Relaxed surfaces of Pt10Zn3Au3 (P4/mmm)

Miller indices refer to the conventional cell with roughly a = 3.9 Å, c = 31.8 Å. A slab's termination, or an adsorbate's site, needn't be the most stable one. Unless it was free, the lattice is the bulk crystal's, which may come from another functional.

A (001) slab (6 Au, 20 Pt and 6 Zn atoms), relaxed in RPBE with the first 24 atoms held:
32
Lattice="3.997 0 0 0 3.997 0 0 0 44.1164" pbc="T T F"
Zn 0 0 11.181
Pt 1.998 1.998 11.195
Pt 1.998 0 13.132
Pt 0 1.998 13.132
Zn 0 0 15.086
Pt 1.998 1.998 15.076
Pt 1.998 0 17.03
Pt 0 1.998 17.03
Zn 0 0 18.977
Pt 1.998 1.998 18.98
Pt 1.998 0 20.927
Pt 0 1.998 20.927
Zn 0 0 22.878
Pt 1.998 1.998 22.875
Pt 1.998 0 24.825
Pt 0 1.998 24.825
Zn 0 0 26.769
Pt 1.998 1.998 26.779
Pt 1.998 0 28.723
Pt 0 1.998 28.723
Zn 0 0 30.674
Pt 1.998 1.998 30.66
Pt 1.998 0 32.59
Pt 0 1.998 32.59
Au 0 0 7.119
Au 1.998 1.998 7.124
Pt 1.998 0 9.268
Pt 0 1.998 9.268
Au 0 0 34.743
Au 1.998 1.998 34.742
Au 1.998 0 36.987
Au 0 1.998 36.987

A (001) slab with H added as an adsorbate (12 Au, 1 H, 40 Pt and 12 Zn atoms), relaxed in RPBE with the first 56 atoms held:
65
Lattice="3.997 3.997 0 -3.997 3.997 0 0 0 44.1164" pbc="T T F"
Au 0 1.998 5.879
Au -1.998 3.997 5.879
Au 1.998 3.997 5.879
Au 0 5.995 5.879
Au 0 0 8.124
Au -1.998 1.998 8.125
Au 1.998 1.998 8.125
Au 0 3.997 8.124
Pt 0 1.998 10.276
Pt -1.998 3.997 10.276
Pt 1.998 3.997 10.276
Pt 0 5.995 10.276
Zn 0 0 12.193
Pt -1.998 1.998 12.207
Pt 1.998 1.998 12.207
Zn 0 3.997 12.193
Pt 0 1.998 14.144
Pt -1.998 3.997 14.144
Pt 1.998 3.997 14.144
Pt 0 5.995 14.144
Zn 0 0 16.097
Pt -1.998 1.998 16.088
Pt 1.998 1.998 16.088
Zn 0 3.997 16.097
Pt 0 1.998 18.041
Pt -1.998 3.997 18.041
Pt 1.998 3.997 18.041
Pt 0 5.995 18.041
Zn 0 0 19.989
Pt -1.998 1.998 19.991
Pt 1.998 1.998 19.991
Zn 0 3.997 19.989
Pt 0 1.998 21.939
Pt -1.998 3.997 21.939
Pt 1.998 3.997 21.939
Pt 0 5.995 21.939
Zn 0 0 23.889
Pt -1.998 1.998 23.887
Pt 1.998 1.998 23.887
Zn 0 3.997 23.889
Pt 0 1.998 25.837
Pt -1.998 3.997 25.837
Pt 1.998 3.997 25.837
Pt 0 5.995 25.837
Zn 0 0 27.781
Pt -1.998 1.998 27.791
Pt 1.998 1.998 27.791
Zn 0 3.997 27.781
Pt 0 1.998 29.734
Pt -1.998 3.997 29.734
Pt 1.998 3.997 29.734
Pt 0 5.995 29.734
Zn 0 0 31.685
Pt -1.998 1.998 31.671
Pt 1.998 1.998 31.671
Zn 0 3.997 31.685
Pt 0.001 2.005 33.575
Pt -1.992 3.998 33.575
Pt 2.003 3.993 33.6
Pt -0.004 6 33.6
Au -0.008 3.989 35.728
Au 1.986 5.983 35.713
Au 1.965 1.965 35.787
Au 3.929 3.929 35.772
H 0.914 0.914 36.814

A (001) slab with H added as an adsorbate (12 Au, 1 H, 40 Pt and 12 Zn atoms), relaxed in RPBE with the first 56 atoms held:
65
Lattice="3.997 3.997 0 -3.997 3.997 0 0 0 44.1164" pbc="T T F"
Au 0 1.998 5.879
Au -1.998 3.997 5.879
Au 1.998 3.997 5.879
Au 0 5.995 5.879
Au 0 0 8.124
Au -1.998 1.998 8.125
Au 1.998 1.998 8.125
Au 0 3.997 8.124
Pt 0 1.998 10.276
Pt -1.998 3.997 10.276
Pt 1.998 3.997 10.276
Pt 0 5.995 10.276
Zn 0 0 12.193
Pt -1.998 1.998 12.207
Pt 1.998 1.998 12.207
Zn 0 3.997 12.193
Pt 0 1.998 14.144
Pt -1.998 3.997 14.144
Pt 1.998 3.997 14.144
Pt 0 5.995 14.144
Zn 0 0 16.097
Pt -1.998 1.998 16.088
Pt 1.998 1.998 16.088
Zn 0 3.997 16.097
Pt 0 1.998 18.041
Pt -1.998 3.997 18.041
Pt 1.998 3.997 18.041
Pt 0 5.995 18.041
Zn 0 0 19.989
Pt -1.998 1.998 19.991
Pt 1.998 1.998 19.991
Zn 0 3.997 19.989
Pt 0 1.998 21.939
Pt -1.998 3.997 21.939
Pt 1.998 3.997 21.939
Pt 0 5.995 21.939
Zn 0 0 23.889
Pt -1.998 1.998 23.887
Pt 1.998 1.998 23.887
Zn 0 3.997 23.889
Pt 0 1.998 25.837
Pt -1.998 3.997 25.837
Pt 1.998 3.997 25.837
Pt 0 5.995 25.837
Zn 0 0 27.781
Pt -1.998 1.998 27.791
Pt 1.998 1.998 27.791
Zn 0 3.997 27.781
Pt 0 1.998 29.734
Pt -1.998 3.997 29.734
Pt 1.998 3.997 29.734
Pt 0 5.995 29.734
Zn 0 0 31.685
Pt -1.998 1.998 31.671
Pt 1.998 1.998 31.671
Zn 0 3.997 31.685
Pt 0 1.995 33.584
Pt -2 3.997 33.586
Pt 2 3.997 33.586
Pt 0 5.997 33.588
Au -1.991 2.004 35.707
Au 1.993 2.001 35.707
Au 0 7.992 35.74
Au 0.002 4.009 35.802
H -0.003 3.976 37.387

A (001) slab with H added as an adsorbate (12 Au, 1 H, 40 Pt and 12 Zn atoms), relaxed in RPBE with the first 56 atoms held:
65
Lattice="3.997 3.997 0 -3.997 3.997 0 0 0 44.1164" pbc="T T F"
Au 0 0 5.869
Au -1.998 1.998 5.874
Au 1.998 1.998 5.874
Au 0 3.997 5.869
Pt 0 1.998 8.018
Pt -1.998 3.997 8.018
Pt 1.998 3.997 8.018
Pt 0 5.995 8.018
Zn 0 0 9.931
Pt -1.998 1.998 9.945
Pt 1.998 1.998 9.945
Zn 0 3.997 9.931
Pt 0 1.998 11.882
Pt -1.998 3.997 11.882
Pt 1.998 3.997 11.882
Pt 0 5.995 11.882
Zn 0 0 13.836
Pt -1.998 1.998 13.826
Pt 1.998 1.998 13.826
Zn 0 3.997 13.836
Pt 0 1.998 15.78
Pt -1.998 3.997 15.78
Pt 1.998 3.997 15.78
Pt 0 5.995 15.78
Zn 0 0 17.727
Pt -1.998 1.998 17.73
Pt 1.998 1.998 17.73
Zn 0 3.997 17.727
Pt 0 1.998 19.677
Pt -1.998 3.997 19.677
Pt 1.998 3.997 19.677
Pt 0 5.995 19.677
Zn 0 0 21.628
Pt -1.998 1.998 21.625
Pt 1.998 1.998 21.625
Zn 0 3.997 21.628
Pt 0 1.998 23.575
Pt -1.998 3.997 23.575
Pt 1.998 3.997 23.575
Pt 0 5.995 23.575
Zn 0 0 25.519
Pt -1.998 1.998 25.529
Pt 1.998 1.998 25.529
Zn 0 3.997 25.519
Pt 0 1.998 27.473
Pt -1.998 3.997 27.473
Pt 1.998 3.997 27.473
Pt 0 5.995 27.473
Zn 0 0 29.424
Pt -1.998 1.998 29.41
Pt 1.998 1.998 29.41
Zn 0 3.997 29.424
Pt 0 1.998 31.34
Pt -1.998 3.997 31.34
Pt 1.998 3.997 31.34
Pt 0 5.995 31.34
Au 1.983 1.983 33.469
Au -0.024 3.973 33.513
Au 3.981 3.981 33.458
Au 1.957 5.954 33.513
Au -0.07 1.932 35.699
Au -2.065 3.927 35.699
Au 1.907 3.949 35.817
Au -0.048 5.904 35.817
H 2.885 2.885 36.838

A (001) slab with S added as an adsorbate (12 Au, 40 Pt, 1 S and 12 Zn atoms), relaxed in RPBE with the first 56 atoms held:
65
Lattice="3.997 3.997 0 -3.997 3.997 0 0 0 44.1164" pbc="T T F"
Au 0 1.998 5.879
Au -1.998 3.997 5.879
Au 1.998 3.997 5.879
Au 0 5.995 5.879
Au 0 0 8.124
Au -1.998 1.998 8.125
Au 1.998 1.998 8.125
Au 0 3.997 8.124
Pt 0 1.998 10.276
Pt -1.998 3.997 10.276
Pt 1.998 3.997 10.276
Pt 0 5.995 10.276
Zn 0 0 12.193
Pt -1.998 1.998 12.207
Pt 1.998 1.998 12.207
Zn 0 3.997 12.193
Pt 0 1.998 14.144
Pt -1.998 3.997 14.144
Pt 1.998 3.997 14.144
Pt 0 5.995 14.144
Zn 0 0 16.097
Pt -1.998 1.998 16.088
Pt 1.998 1.998 16.088
Zn 0 3.997 16.097
Pt 0 1.998 18.041
Pt -1.998 3.997 18.041
Pt 1.998 3.997 18.041
Pt 0 5.995 18.041
Zn 0 0 19.989
Pt -1.998 1.998 19.991
Pt 1.998 1.998 19.991
Zn 0 3.997 19.989
Pt 0 1.998 21.939
Pt -1.998 3.997 21.939
Pt 1.998 3.997 21.939
Pt 0 5.995 21.939
Zn 0 0 23.889
Pt -1.998 1.998 23.887
Pt 1.998 1.998 23.887
Zn 0 3.997 23.889
Pt 0 1.998 25.837
Pt -1.998 3.997 25.837
Pt 1.998 3.997 25.837
Pt 0 5.995 25.837
Zn 0 0 27.781
Pt -1.998 1.998 27.791
Pt 1.998 1.998 27.791
Zn 0 3.997 27.781
Pt 0 1.998 29.734
Pt -1.998 3.997 29.734
Pt 1.998 3.997 29.734
Pt 0 5.995 29.734
Zn 0 0 31.685
Pt -1.998 1.998 31.671
Pt 1.998 1.998 31.671
Zn 0 3.997 31.685
Pt 0 1.998 33.549
Pt -1.999 3.997 33.551
Pt 1.998 3.997 33.551
Pt 0 5.995 33.75
Au -0.001 4.039 35.782
Au -1.992 5.995 35.761
Au 1.991 5.995 35.762
Au -0.001 7.952 35.782
S -0.001 1.998 37.254

A (001) slab with S added as an adsorbate (12 Au, 40 Pt, 1 S and 12 Zn atoms), relaxed in RPBE with the first 56 atoms held:
65
Lattice="3.997 3.997 0 -3.997 3.997 0 0 0 44.1164" pbc="T T F"
Au 0 0 5.869
Au -1.998 1.998 5.874
Au 1.998 1.998 5.874
Au 0 3.997 5.869
Pt 0 1.998 8.018
Pt -1.998 3.997 8.018
Pt 1.998 3.997 8.018
Pt 0 5.995 8.018
Zn 0 0 9.931
Pt -1.998 1.998 9.945
Pt 1.998 1.998 9.945
Zn 0 3.997 9.931
Pt 0 1.998 11.882
Pt -1.998 3.997 11.882
Pt 1.998 3.997 11.882
Pt 0 5.995 11.882
Zn 0 0 13.836
Pt -1.998 1.998 13.826
Pt 1.998 1.998 13.826
Zn 0 3.997 13.836
Pt 0 1.998 15.78
Pt -1.998 3.997 15.78
Pt 1.998 3.997 15.78
Pt 0 5.995 15.78
Zn 0 0 17.727
Pt -1.998 1.998 17.73
Pt 1.998 1.998 17.73
Zn 0 3.997 17.727
Pt 0 1.998 19.677
Pt -1.998 3.997 19.677
Pt 1.998 3.997 19.677
Pt 0 5.995 19.677
Zn 0 0 21.628
Pt -1.998 1.998 21.625
Pt 1.998 1.998 21.625
Zn 0 3.997 21.628
Pt 0 1.998 23.575
Pt -1.998 3.997 23.575
Pt 1.998 3.997 23.575
Pt 0 5.995 23.575
Zn 0 0 25.519
Pt -1.998 1.998 25.529
Pt 1.998 1.998 25.529
Zn 0 3.997 25.519
Pt 0 1.998 27.473
Pt -1.998 3.997 27.473
Pt 1.998 3.997 27.473
Pt 0 5.995 27.473
Zn 0 0 29.424
Pt -1.998 1.998 29.41
Pt 1.998 1.998 29.41
Zn 0 3.997 29.424
Pt 0 1.998 31.34
Pt -1.998 3.997 31.34
Pt 1.998 3.997 31.34
Pt 0 5.995 31.34
Au 0 0 33.421
Au 1.998 1.998 33.443
Au 1.997 5.994 33.443
Au -0.002 3.995 33.625
Au -0.003 2.032 35.766
Au -1.965 3.994 35.766
Au 1.957 3.993 35.768
Au -0.004 5.954 35.768
S 3.992 3.992 37.228
